Relaxed point defects in MgSiAl2N4 (I-42m)

Each is one defect in a periodic cell, named by the atoms that it adds and removes. Nearby atoms may have rearranged, and its site needn't be the most stable one. Unless it was free, the lattice is the bulk crystal's, which may come from another functional.

N in place of one Mg atom (Al20Mg9N41Si10, charge +2, atomic moments summing to 0.7 μB), loosely relaxed in r2SCAN:
80
Lattice="-4.4655 0 8.417 -8.931 4.4655 0 -6.6983 -6.6983 -4.2085" pbc="T T T"
N -7.911 -3.514 -3.127
N -12.435 -3.45 -3.136
N -14.31 -0.926 -3.058
Al -11.181 -4.46 -2.094
Al -6.685 -4.478 -2.059
Al -13.405 -2.233 -2.054
Al -8.93 -2.242 -2.103
Al -11.179 -0.048 -2.114
N -10.178 -3.228 -1.067
N -7.694 -1.247 -1.062
N -3.26 -1.24 -1.091
N -10.198 1.221 -1.1
N -7.678 -5.724 -1.037
N -14.657 -3.22 -1.019
N -5.702 -3.225 -1.032
N -12.156 -1.26 -1.014
Si -11.179 2.232 -0.112
N -9.139 4.264 -0.078
Mg -8.927 -4.458 0.002
Si -11.156 -2.261 0.028
Si -6.707 -2.233 0.01
Mg -8.954 -0.015 -0.004
Mg -4.524 0.031 -0.029
Si -15.642 -2.236 0.053
Mg -13.374 0.013 0.053
Si -6.783 2.282 0.098
N -10.015 3.392 0.785
N -10.178 -5.726 1.039
N -12.12 -3.289 1.114
N -7.688 -3.223 1.078
N -14.625 -1.277 1.108
N -10.184 -1.251 1.079
N -5.721 -1.228 1.057
N -7.729 1.245 1.083
N -3.243 1.222 1.07
N -12.061 1.335 1.073
Al -11.091 -4.525 2.136
Al -13.347 -2.26 2.125
Al -17.911 -2.168 2.143
Al -8.939 -2.235 2.11
Al -4.454 -2.201 2.091
Al -15.622 -0.006 2.109
Al -11.137 0.02 2.115
Al -6.713 -0.007 2.113
Al -2.212 0.054 2.101
Al -8.891 2.264 2.117
N -14.261 -3.61 3.149
N -12.391 -0.97 3.147
N -3.43 -0.974 3.109
N -14.368 0.996 3.118
N -5.462 0.987 3.131
N -9.913 1.052 3.146
N -9.918 -3.492 3.165
N -16.87 -0.999 3.165
N -7.972 -0.975 3.153
N -12.208 -5.818 3.322
Si -8.914 -4.462 4.206
Mg -15.594 -2.273 4.183
Mg -6.723 -2.255 4.159
Mg -11.161 -2.229 4.216
Si -13.4 0.011 4.196
Si -8.939 0.022 4.216
Si -4.457 -0.001 4.168
Mg -6.692 2.222 4.226
Mg -11.171 2.254 4.231
Si -13.347 -4.542 4.306
N -14.378 -1.005 5.249
N -5.47 -1 5.196
N -7.951 -3.486 5.284
N -9.943 -0.948 5.285
N -12.437 1.026 5.28
N -7.938 0.987 5.311
N -9.958 3.493 5.352
Al -8.969 -2.237 6.302
Al -6.711 -0.086 6.267
Al -11.215 0.023 6.316
Al -13.496 2.227 6.266
Al -8.939 2.233 6.333
N -10.314 1.372 7.353
N -12.517 3.42 7.528

N in place of one Mg atom (Al20Mg9N41Si10, charge -2, atomic moments summing to 0.7 μB), loosely relaxed in r2SCAN:
80
Lattice="-4.4655 0 8.417 -8.931 4.4655 0 -6.6983 -6.6983 -4.2085" pbc="T T T"
N -12.413 -3.499 -3.177
N -15.182 -1.794 -3.215
N -14.155 -0.76 -3.061
Al -6.762 -4.543 -2.171
Al -13.473 -2.307 -2.169
Al -11.165 -4.473 -2.129
Al -8.938 -2.242 -2.13
Al -11.174 -0.011 -2.125
N -10.175 -3.227 -1.08
N -5.747 -3.232 -1.098
N -12.165 -1.282 -1.104
N -3.237 -1.275 -1.071
N -7.7 -1.245 -1.083
N -10.198 1.228 -1.083
N -7.71 -5.716 -0.996
N -14.639 -3.26 -0.99
Mg -13.434 -0.045 -0.071
Mg -8.947 -4.47 0.008
Si -15.642 -2.255 0.023
Si -11.176 -2.235 -0.026
Si -6.702 -2.236 -0.03
Mg -8.939 0.022 -0.022
Mg -4.444 -0.018 -0.001
Si -11.187 2.201 0.008
Si -6.716 2.229 -0.048
N -10.187 -5.708 1.043
N -7.689 -3.21 1.042
N -5.719 -1.251 1.047
N -10.181 -1.237 1.03
N -12.222 1.172 1.019
N -7.689 1.248 1.044
N -3.214 1.246 1.05
N -12.136 -3.214 1.055
N -14.639 -1.252 1.058
N -10.304 3.086 1.13
Al -2.173 -0.014 2.047
Al -11.178 -4.506 2.119
Al -17.912 -2.25 2.114
Al -13.4 -2.244 2.093
Al -8.932 -2.209 2.063
Al -4.458 -2.245 2.078
Al -15.615 0.003 2.064
Al -11.18 0.001 2.083
Al -6.706 0.014 2.08
Al -8.943 2.285 2.052
N -12.479 -5.389 3.058
N -14.422 -3.458 3.135
N -9.904 -3.457 3.099
N -16.869 -0.965 3.093
N -12.413 -1.001 3.139
N -7.945 -0.984 3.119
N -3.495 -0.984 3.125
N -14.388 0.983 3.129
N -9.927 0.972 3.133
N -5.461 0.99 3.132
Si -8.846 -4.376 4.129
Si -13.4 -4.481 4.162
Mg -11.167 -2.254 4.191
Mg -15.665 -2.229 4.188
Mg -6.666 -2.196 4.179
Si -13.4 -0.005 4.195
Si -8.941 -0.003 4.193
Si -4.466 -0.003 4.194
Mg -11.171 2.242 4.191
Mg -6.695 2.204 4.254
N -12.426 -3.482 5.241
N -7.891 -3.423 5.229
N -14.398 -0.998 5.245
N -9.932 -1.007 5.246
N -5.455 -0.985 5.254
N -12.426 0.978 5.256
N -7.957 0.95 5.274
N -9.931 3.468 5.284
Al -8.942 -2.241 6.295
Al -11.167 0 6.292
Al -8.943 2.212 6.306
Al -13.401 2.268 6.341
Al -6.667 -0.014 6.352
N -12.096 3.155 7.274
N -10.157 1.197 7.353

N in place of one Al atom (Al19Mg10N41Si10, charge +2), loosely relaxed in r2SCAN:
80
Lattice="-4.4655 0 8.417 -8.931 4.4655 0 -6.6983 -6.6983 -4.2085" pbc="T T T"
N -12.447 -3.441 -3.133
N -5.678 -5.289 -2.984
N -7.721 -3.661 -2.979
Al -11.184 -4.465 -2.12
N -6.701 -4.469 -2.095
Al -8.917 -2.251 -2.055
Al -13.41 -2.214 -2.056
Al -11.143 -0.008 -2.103
N -7.514 -5.492 -1.225
N -5.885 -3.46 -1.223
N -14.651 -3.205 -1.073
N -10.183 -3.229 -1.083
N -7.673 -1.264 -1.072
N -3.248 -1.277 -1.072
N -12.153 -1.24 -1.072
N -10.171 1.249 -1.078
Mg -8.932 -4.45 -0.038
Si -6.787 -2.306 -0.013
Si -15.54 -2.178 -0.002
Si -11.167 -2.237 -0.009
Mg -13.399 -0.027 -0.005
Mg -8.932 0.004 -0.015
Mg -4.478 -0.011 -0.022
Mg -0.022 -0.002 0.015
Si -11.169 2.211 -0.013
Si -6.706 2.253 -0.001
N -10.158 -5.698 1.02
N -12.16 -3.228 1.042
N -16.602 -3.126 1.024
N -10.175 -1.252 1.043
N -5.706 -1.349 0.98
N -12.159 1.221 1.043
N -7.678 1.237 1.047
N -7.72 -3.265 1.085
N -14.621 -1.224 1.112
N -3.215 1.241 1.06
N -10.175 3.207 1.052
Al -2.222 -0.006 2.043
Al -11.166 -4.469 2.073
Al -4.45 -2.262 2.101
Al -17.882 -2.207 2.109
Al -13.354 -2.229 2.131
Al -8.951 -2.227 2.106
Al -11.153 -0.012 2.105
Al -6.704 -0.04 2.066
Al -8.929 2.216 2.095
Al -15.648 -0.004 2.166
N -12.387 -5.485 3.129
N -9.957 -3.461 3.146
N -7.942 -0.999 3.142
N -3.443 -0.974 3.121
N -9.913 0.988 3.145
N -5.453 0.956 3.097
N -14.303 -3.464 3.229
N -16.951 -0.989 3.243
N -12.378 -1.002 3.181
N -14.377 0.978 3.172
Si -13.344 -4.555 4.221
Si -8.991 -4.384 4.237
Mg -15.625 -2.23 4.248
Mg -11.14 -2.233 4.248
Mg -6.689 -2.231 4.217
Si -13.37 -0.002 4.229
Si -8.923 0.007 4.206
Si -4.457 -0.002 4.182
Mg -11.143 2.245 4.21
Mg -6.692 2.211 4.174
N -7.953 -3.486 5.286
N -14.34 -1.017 5.288
N -9.91 -0.982 5.284
N -5.441 -0.979 5.254
N -12.392 1.001 5.282
N -7.94 1.004 5.273
Al -8.94 -2.243 6.268
Al -11.149 0.022 6.317
Al -6.703 -0.019 6.292
Al -13.391 2.247 6.309
Al -8.898 2.265 6.32
N -10.163 1.287 7.351
N -12.158 3.253 7.365

N in place of one Al atom (Al19Mg10N41Si10, charge -2), loosely relaxed in r2SCAN:
80
Lattice="-4.4655 0 8.417 -8.931 4.4655 0 -6.6983 -6.6983 -4.2085" pbc="T T T"
Mg -6.714 -6.477 -3.987
N -13.997 -1.17 -3.334
N -12.375 -3.544 -3.144
N -8.078 -3.695 -2.985
N -7.498 -5.074 -2.474
Al -11.183 -4.5 -2.098
Al -13.325 -2.247 -2.13
Al -11.152 0.001 -2.116
Al -8.953 -2.282 -2.038
N -7.854 -5.651 -1.068
N -14.655 -3.179 -1.103
N -12.11 -1.246 -1.051
N -7.707 -1.23 -1.074
N -3.174 -1.229 -1.077
N -10.161 1.241 -1.063
N -10.207 -3.246 -1.023
N -5.582 -3.035 -0.989
Si -15.629 -2.159 -0.067
Mg -4.54 -0.054 -0.079
Mg -13.427 0.03 -0.13
Mg -13.422 -4.429 0.01
Si -11.169 -2.23 0.025
Si -6.654 -2.204 -0.022
Mg -8.934 0 0.01
Si -11.152 2.233 -0.003
Si -6.71 2.247 -0.011
Mg -8.94 -4.416 0.062
N -14.594 -1.227 0.998
N -3.388 1.184 0.995
N -10.193 -5.696 1.075
N -12.159 -3.212 1.079
N -7.668 -3.166 1.059
N -10.17 -1.25 1.081
N -5.735 -1.195 1.116
N -12.136 1.227 1.063
N -7.697 1.257 1.065
N -10.188 3.22 1.062
Al -15.563 0.035 2.019
Al -2.274 0.057 2.012
Al -11.17 -4.461 2.129
Al -17.866 -2.194 2.119
Al -13.399 -2.228 2.111
Al -8.925 -2.225 2.127
Al -4.456 -2.22 2.075
Al -11.173 -0.025 2.13
Al -6.706 0.032 2.126
Al -8.948 2.254 2.089
N -16.769 -0.937 3.003
N -12.44 -5.431 3.128
N -14.41 -3.467 3.142
N -3.496 -0.965 3.122
N -14.337 0.972 3.122
N -9.927 0.999 3.149
N -9.895 -3.49 3.155
N -12.378 -1.058 3.213
N -7.946 -0.966 3.155
N -5.481 1.009 3.191
Si -13.492 -4.544 4.217
Si -8.819 -4.491 4.166
Mg -15.681 -2.212 4.206
Mg -6.653 -2.219 4.165
Si -13.384 -0.024 4.214
Si -8.945 0.006 4.211
Si -4.463 0.013 4.208
Mg -11.181 2.272 4.182
Mg -11.143 -2.431 4.416
N -7.866 -3.438 5.231
N -9.922 3.537 5.216
N -14.369 -1.022 5.279
N -9.918 -0.986 5.263
N -5.444 -0.983 5.26
N -12.421 1.002 5.256
N -7.956 1.001 5.268
Al -8.894 -2.234 6.305
Al -11.185 -0.003 6.282
Al -6.678 0.008 6.306
Al -13.391 2.261 6.331
Al -8.956 2.263 6.284
N -10.213 1.259 7.302
N -12.16 3.246 7.361

N in place of one Al atom (Al19Mg10N41Si10, charge -4), loosely relaxed in r2SCAN:
80
Lattice="-4.4655 0 8.417 -8.931 4.4655 0 -6.6983 -6.6983 -4.2085" pbc="T T T"
Mg -6.684 -6.639 -4.109
N -14.178 -1.173 -3.231
N -12.323 -3.545 -3.133
N -7.487 -3.295 -2.425
Al -11.081 -4.484 -2.066
Al -13.351 -2.279 -2.097
Al -8.877 -2.126 -2.095
Al -11.183 0.008 -2.084
N -10.129 -3.2 -1.053
N -3.178 -1.253 -1.063
N -7.779 -6.023 -0.98
N -14.572 -3.289 -1.009
N -12.118 -1.268 -1.029
N -10.166 1.231 -1.043
N -7.701 -1.075 -0.908
N -5.497 -2.968 -0.763
Mg -8.274 -4.199 -0.679
Mg -13.454 -0.033 -0.057
Si -15.642 -2.319 0.015
Si -11.119 -2.262 0.019
Mg -4.489 -0.075 0.004
Si -11.155 2.214 0.009
Si -6.669 2.219 0.026
Mg -13.362 -4.479 0.089
Si -6.647 -2.113 0.072
Mg -8.951 0.056 0.111
N -3.234 1.15 1.043
N -10.19 -5.786 1.115
N -12.102 -3.238 1.1
N -7.646 -3.188 1.055
N -14.629 -1.305 1.06
N -10.169 -1.258 1.102
N -12.122 1.218 1.077
N -7.67 1.282 1.128
N -10.163 3.18 1.063
N -5.722 -1.143 1.206
Al -15.623 -0.025 2.043
Al -11.106 -4.511 2.109
Al -13.378 -2.282 2.143
Al -8.933 -2.302 2.097
Al -4.485 -2.255 2.077
Al -17.833 -2.238 2.099
Al -2.242 -0.064 2.12
Al -11.172 -0.026 2.127
Al -8.915 2.255 2.146
Al -6.696 0.054 2.19
N -14.487 -3.589 2.958
N -12.422 -5.51 3.112
N -16.792 -1.006 3.11
N -7.96 -1.013 3.145
N -3.521 -1.041 3.141
N -14.384 0.966 3.11
N -9.894 -3.525 3.177
N -12.4 -0.984 3.163
N -9.913 0.975 3.151
N -5.425 1.009 3.216
Si -13.543 -4.567 4.064
Si -8.896 -4.551 4.233
Mg -15.531 -2.286 4.216
Mg -6.706 -2.278 4.181
Si -13.398 0.007 4.199
Si -8.946 -0.046 4.207
Si -4.434 -0.023 4.237
Mg -11.179 2.238 4.183
Mg -11.185 -2.384 4.359
N -12.959 -3.235 4.827
N -7.945 -3.475 5.287
N -5.456 -1.053 5.253
N -9.928 -0.988 5.277
N -14.405 -0.894 5.288
N -7.934 0.913 5.252
N -12.397 0.988 5.261
N -9.939 3.379 5.3
Al -8.967 -2.259 6.349
Al -6.674 -0.064 6.294
Al -11.184 -0.021 6.336
Al -9 2.132 6.256
Al -13.38 2.215 6.332
N -10.181 1.194 7.373
N -12.139 3.184 7.379

N in place of one Al atom (Al19Mg10N41Si10, charge +1, atomic moments summing to 0.7 μB), loosely relaxed in r2SCAN:
80
Lattice="-4.4655 0 8.417 -8.931 4.4655 0 -6.6983 -6.6983 -4.2085" pbc="T T T"
N -14.226 -1.159 -3.308
N -12.378 -3.511 -3.152
N -7.851 -3.552 -2.941
Al -11.155 -4.482 -2.102
Al -13.35 -2.269 -2.116
Al -11.163 -0.004 -2.102
N -6.825 -4.276 -2.022
Al -8.961 -2.211 -2.046
N -5.975 -3.373 -1.202
N -7.635 -5.544 -1.098
N -14.637 -3.192 -1.085
N -10.19 -3.225 -1.051
N -12.147 -1.252 -1.068
N -3.262 -1.283 -1.076
N -7.714 -1.214 -1.053
N -10.183 1.252 -1.069
Mg -13.425 -0.014 -0.071
Mg -8.953 -4.441 0.026
Si -15.569 -2.171 -0.022
Si -11.174 -2.236 0.01
Si -6.799 -2.24 -0.001
Mg -8.952 0.028 0.019
Mg -4.468 -0.005 -0.012
Si -11.18 2.221 -0.006
Si -6.684 2.23 -0.01
Mg -8.928 4.441 0.006
N -5.71 -1.308 1.003
N -12.179 1.22 1.034
N -10.177 -5.715 1.057
N -12.156 -3.233 1.064
N -7.716 -3.217 1.089
N -14.596 -1.22 1.063
N -10.187 -1.247 1.066
N -7.675 1.247 1.061
N -3.207 1.229 1.077
N -10.186 3.211 1.062
Al -11.168 -4.48 2.109
Al -17.851 -2.218 2.101
Al -13.367 -2.227 2.117
Al -8.956 -2.224 2.126
Al -4.452 -2.244 2.102
Al -15.6 0.014 2.098
Al -11.172 -0.006 2.11
Al -6.697 -0.021 2.085
Al -2.209 0.013 2.096
Al -8.927 2.235 2.103
N -16.83 -0.976 3.109
N -7.942 -0.991 3.15
N -3.454 -0.981 3.141
N -9.917 0.989 3.143
N -5.451 0.962 3.126
N -12.396 -5.475 3.17
N -14.314 -3.463 3.215
N -9.93 -3.488 3.157
N -12.391 -1.004 3.18
N -14.37 0.991 3.159
Si -8.902 -4.477 4.168
Mg -11.155 -2.262 4.248
Mg -15.625 -2.228 4.219
Mg -6.695 -2.233 4.221
Si -13.383 -0.001 4.221
Si -8.927 0.007 4.208
Si -4.464 -0.007 4.205
Mg -11.144 2.241 4.219
Mg -6.697 2.224 4.188
Si -13.359 -4.519 4.255
N -9.888 3.537 5.234
N -7.963 -3.494 5.275
N -14.373 -0.994 5.282
N -9.93 -0.984 5.271
N -5.449 -0.987 5.277
N -12.401 0.992 5.272
N -7.94 0.998 5.276
Al -8.965 -2.252 6.253
Al -11.163 0.019 6.317
Al -6.708 -0.014 6.312
Al -13.387 2.232 6.312
Al -8.896 2.261 6.319
N -10.153 1.26 7.338
N -12.131 3.212 7.337

N in place of one Al atom (Al19Mg10N41Si10, charge -3, atomic moments summing to 0.7 μB), loosely relaxed in r2SCAN:
80
Lattice="-4.4655 0 8.417 -8.931 4.4655 0 -6.6983 -6.6983 -4.2085" pbc="T T T"
Mg -6.673 -6.633 -4.112
N -14.171 -1.152 -3.25
N -12.351 -3.537 -3.148
N -7.473 -3.581 -2.294
Al -11.128 -4.491 -2.099
Al -13.366 -2.263 -2.11
Al -11.175 0.003 -2.097
Al -8.939 -2.222 -2.032
N -3.143 -1.232 -1.066
N -10.155 1.229 -1.059
N -7.792 -5.953 -0.984
N -14.591 -3.273 -1.035
N -10.195 -3.232 -1.037
N -12.126 -1.261 -1.04
N -7.696 -1.172 -1.017
N -5.445 -2.953 -0.798
Mg -8.718 -4.418 -0.218
Mg -13.447 -0.021 -0.075
Si -15.648 -2.286 -0.012
Si -11.156 -2.248 0.022
Si -6.647 -2.179 0.024
Mg -4.487 -0.082 -0.005
Mg -8.931 0.017 0.046
Si -11.139 2.214 0.004
Si -6.682 2.222 0.006
Mg -13.376 -4.47 0.055
N -10.143 -5.709 1.046
N -14.626 -1.286 1.04
N -3.23 1.184 1.028
N -12.128 -3.229 1.095
N -7.66 -3.193 1.062
N -10.163 -1.261 1.085
N -12.11 1.218 1.074
N -7.683 1.261 1.09
N -10.154 3.191 1.057
N -5.744 -1.168 1.178
Al -15.602 -0.013 2.045
Al -11.113 -4.482 2.104
Al -8.92 -2.27 2.113
Al -4.48 -2.255 2.064
Al -17.829 -2.232 2.09
Al -13.391 -2.249 2.11
Al -11.163 -0.026 2.126
Al -2.226 -0.042 2.102
Al -8.919 2.244 2.128
Al -6.704 0.041 2.164
N -14.449 -3.527 3.035
N -12.4 -5.468 3.124
N -16.8 -0.986 3.082
N -3.513 -1.023 3.122
N -14.366 0.958 3.119
N -9.889 -3.51 3.165
N -12.391 -1.016 3.172
N -7.952 -0.997 3.159
N -9.91 0.975 3.157
N -5.44 1.007 3.191
Si -13.504 -4.523 4.096
Si -8.884 -4.533 4.22
Mg -6.674 -2.255 4.177
Mg -15.602 -2.249 4.206
Si -13.394 -0.017 4.211
Si -8.939 -0.029 4.219
Si -4.43 -0.005 4.206
Mg -11.173 2.247 4.181
Mg -11.136 -2.374 4.331
N -12.8 -3.283 4.995
N -7.916 -3.465 5.262
N -9.921 -1 5.281
N -5.427 -1.009 5.254
N -14.401 -0.95 5.292
N -7.931 0.94 5.273
N -12.399 0.985 5.257
N -9.919 3.4 5.299
Al -8.902 -2.241 6.345
Al -11.175 -0.013 6.317
Al -6.655 -0.03 6.303
Al -13.377 2.224 6.32
Al -8.971 2.172 6.287
N -10.18 1.202 7.364
N -12.14 3.204 7.356

N in place of one Al atom (Al19Mg10N41Si10, charge +3, atomic moments summing to 0.7 μB), loosely relaxed in r2SCAN:
80
Lattice="-4.4655 0 8.417 -8.931 4.4655 0 -6.6983 -6.6983 -4.2085" pbc="T T T"
N -12.453 -3.449 -3.154
N -5.774 -5.307 -2.962
N -7.696 -3.832 -2.998
N -6.951 -4.863 -2.406
Al -11.202 -4.46 -2.117
Al -11.163 -0.017 -2.111
Al -13.403 -2.273 -2.047
Al -8.951 -2.231 -2.01
N -7.532 -5.531 -1.329
N -14.657 -3.231 -1.083
N -10.196 -3.234 -1.082
N -7.669 -1.273 -1.071
N -12.178 -1.248 -1.089
N -3.192 -1.213 -1.058
N -10.191 1.245 -1.093
N -5.515 -3.018 -0.857
Mg -8.916 -4.43 -0.056
Si -15.534 -2.234 -0.007
Si -11.181 -2.232 -0.013
Mg -13.373 -0.017 0.018
Mg -8.942 0.014 -0.021
Mg -4.512 -0.01 -0.028
Si -11.17 2.217 -0.015
Si -6.72 2.24 -0.013
Si -6.715 -2.184 0.077
N -10.148 -5.685 1.007
N -12.175 -3.215 1.033
N -10.19 -1.241 1.029
N -7.697 1.247 1.047
N -3.237 1.244 1.043
N -7.698 -3.234 1.067
N -14.648 -1.225 1.07
N -5.716 -1.222 1.117
N -12.151 1.248 1.07
N -10.175 3.215 1.058
Al -11.166 -4.455 2.039
Al -2.324 -0.072 2.003
Al -4.471 -2.25 2.121
Al -17.889 -2.211 2.085
Al -13.372 -2.23 2.113
Al -8.95 -2.205 2.082
Al -15.652 0.006 2.139
Al -11.163 -0.011 2.11
Al -6.722 0.02 2.123
Al -8.95 2.203 2.092
N -12.387 -5.474 3.092
N -9.969 -3.448 3.113
N -7.962 -0.991 3.148
N -3.466 -0.977 3.14
N -9.929 0.987 3.145
N -5.459 0.999 3.134
N -14.346 -3.47 3.188
N -16.961 -0.988 3.221
N -12.392 -1.028 3.178
N -14.391 0.96 3.169
Si -13.422 -4.589 4.13
Si -8.979 -4.348 4.167
Mg -15.641 -2.23 4.233
Mg -6.702 -2.232 4.196
Si -13.382 -0.02 4.22
Si -8.945 0.005 4.202
Si -4.467 0.013 4.186
Mg -11.168 2.231 4.2
Mg -6.705 2.216 4.2
Mg -11.136 -2.255 4.254
N -5.447 -0.981 5.242
N -9.922 3.559 5.209
N -8.002 -3.5 5.291
N -14.351 -1.035 5.286
N -9.919 -0.984 5.278
N -12.408 0.983 5.269
N -7.958 1.003 5.264
Al -8.887 -2.162 6.308
Al -11.16 0.013 6.302
Al -6.705 -0.01 6.259
Al -13.405 2.227 6.28
Al -8.935 2.25 6.294
N -10.182 1.278 7.337
N -12.156 3.234 7.331
Mg -4.539 -0.087 8.321

N in place of one Si atom (Al20Mg10N41Si9, charge +1), loosely relaxed in r2SCAN:
80
Lattice="-4.4655 0 8.417 -8.931 4.4655 0 -6.6983 -6.6983 -4.2085" pbc="T T T"
N -12.449 -3.464 -3.093
N -7.933 -3.519 -3.088
N -14.39 -0.998 -3.145
Al -11.17 -4.463 -2.078
Al -6.65 -4.488 -2.062
Al -13.422 -2.187 -2.058
Al -8.929 -2.227 -2.087
Al -11.159 0.004 -2.103
N -10.175 -3.217 -1.058
N -7.685 -1.221 -1.058
N -3.226 -1.24 -1.064
N -10.168 1.255 -1.07
N -5.705 -3.216 -1.047
N -12.152 -1.234 -1.049
N -7.57 -5.837 -0.91
N -14.764 -3.111 -0.92
Mg -8.931 -4.472 -0.006
N -15.64 -2.238 -0.009
Si -11.164 -2.232 0.002
Si -6.704 -2.219 -0.003
Mg -13.408 -0.008 0
Mg -8.935 0.02 0.018
Mg -4.46 0.018 0.002
Si -11.166 2.233 -0.011
Si -6.703 2.264 -0.003
N -16.503 -3.114 0.91
N -14.771 -1.381 0.906
N -10.187 -5.709 1.037
N -12.161 -3.235 1.043
N -7.701 -3.219 1.041
N -10.183 -1.247 1.061
N -5.723 -1.227 1.057
N -12.157 1.246 1.051
N -3.191 1.235 1.123
N -7.699 1.304 1.094
N -10.176 3.228 1.056
Al -17.845 -2.191 2.047
Al -15.687 -0.032 2.05
Al -11.172 -4.472 2.093
Al -13.429 -2.296 2.066
Al -8.944 -2.236 2.097
Al -4.481 -2.239 2.082
Al -2.219 -0.052 2.144
Al -11.181 -0.01 2.089
Al -6.712 0.01 2.106
Al -8.988 2.253 2.136
N -12.418 -5.455 3.141
N -9.927 -3.491 3.139
N -16.88 -1.001 3.135
N -12.457 -1.022 3.089
N -7.955 -0.991 3.132
N -3.497 -1.005 3.147
N -14.408 0.934 3.074
N -9.94 0.977 3.147
N -5.469 0.989 3.147
N -14.391 -3.491 3.17
Si -13.386 -4.486 4.237
Si -8.936 -4.47 4.203
Mg -11.184 -2.252 4.204
Mg -6.706 -2.254 4.175
Mg -15.647 -2.237 4.237
Si -13.418 -0.024 4.174
Si -8.943 -0.014 4.199
Si -4.483 -0.007 4.199
Mg -11.168 2.234 4.187
Mg -6.715 2.231 4.207
N -12.418 0.977 5.228
N -7.947 -3.487 5.265
N -14.385 -0.994 5.268
N -9.932 -0.994 5.262
N -5.466 -1 5.253
N -7.949 0.981 5.253
Al -8.932 -2.232 6.308
Al -11.17 0.008 6.296
Al -6.704 -0.009 6.3
Al -13.397 2.225 6.282
Al -8.889 2.247 6.28
N -10.173 1.293 7.323
N -12.117 3.233 7.288
Mg -4.457 -0.006 8.382

N in place of one Si atom (Al20Mg10N41Si9, charge +3), loosely relaxed in r2SCAN:
80
Lattice="-4.4655 0 8.417 -8.931 4.4655 0 -6.6983 -6.6983 -4.2085" pbc="T T T"
N -14.408 -1.01 -3.173
N -12.462 -3.466 -3.107
N -7.951 -3.549 -3.084
Al -11.19 -4.464 -2.09
Al -6.643 -4.5 -2.109
Al -13.416 -2.173 -2.122
Al -8.938 -2.248 -2.085
Al -11.175 -0.007 -2.106
N -5.72 -3.26 -1.052
N -10.193 -3.227 -1.06
N -12.189 -1.252 -1.054
N -7.674 -1.251 -1.074
N -3.233 -1.247 -1.072
N -10.179 1.245 -1.077
N -7.594 -5.923 -0.964
N -14.848 -3.124 -0.971
N -15.903 -2.51 -0.338
Mg -8.944 -4.475 -0.011
Si -11.18 -2.236 -0.003
Si -6.704 -2.24 -0.007
Mg -13.359 0.035 0.014
Mg -8.937 -0.017 -0.031
Mg -4.49 0.008 -0.033
Si -11.168 2.229 -0.031
Si -6.694 2.265 -0.032
N -16.427 -3.035 0.807
N -10.201 -5.695 1.021
N -12.181 -3.227 1.05
N -7.708 -3.228 1.046
N -10.198 -1.244 1.049
N -5.717 -1.247 1.048
N -7.692 1.273 1.037
N -10.169 3.227 1.034
N -3.232 1.227 1.089
N -12.13 1.27 1.075
N -14.349 -0.939 1.511
Al -17.89 -2.147 2.05
Al -2.309 -0.081 2.039
Al -9.002 2.162 2.028
Al -11.184 -4.471 2.091
Al -8.965 -2.23 2.09
Al -4.469 -2.219 2.08
Al -11.157 -0.004 2.092
Al -6.713 -0.005 2.085
Al -13.317 -2.301 2.206
Al -15.72 0.082 2.185
N -12.425 -5.461 3.135
N -9.94 -3.489 3.134
N -16.897 -1.004 3.139
N -7.965 -0.99 3.117
N -5.484 0.986 3.133
N -14.389 -3.493 3.173
N -12.37 -0.982 3.198
N -3.482 -0.996 3.158
N -14.361 0.999 3.167
N -9.926 0.996 3.154
Si -13.397 -4.505 4.23
Si -8.957 -4.469 4.197
Mg -15.642 -2.234 4.223
Mg -6.744 -2.206 4.225
Si -8.933 -0.016 4.195
Si -4.496 0.004 4.19
Mg -11.22 2.179 4.179
Mg -6.72 2.229 4.201
Mg -11.141 -2.282 4.269
Si -13.398 -0.018 4.254
N -7.934 0.975 5.239
N -7.96 -3.499 5.258
N -14.391 -1.004 5.28
N -9.913 -0.987 5.276
N -5.456 -0.993 5.258
N -12.409 0.983 5.284
Al -8.936 -2.25 6.314
Al -11.158 0 6.309
Al -6.706 -0.012 6.302
Al -13.403 2.23 6.295
Al -8.838 2.213 6.28
N -10.157 1.313 7.291
N -12.104 3.242 7.266
Mg -4.46 -0.01 8.353
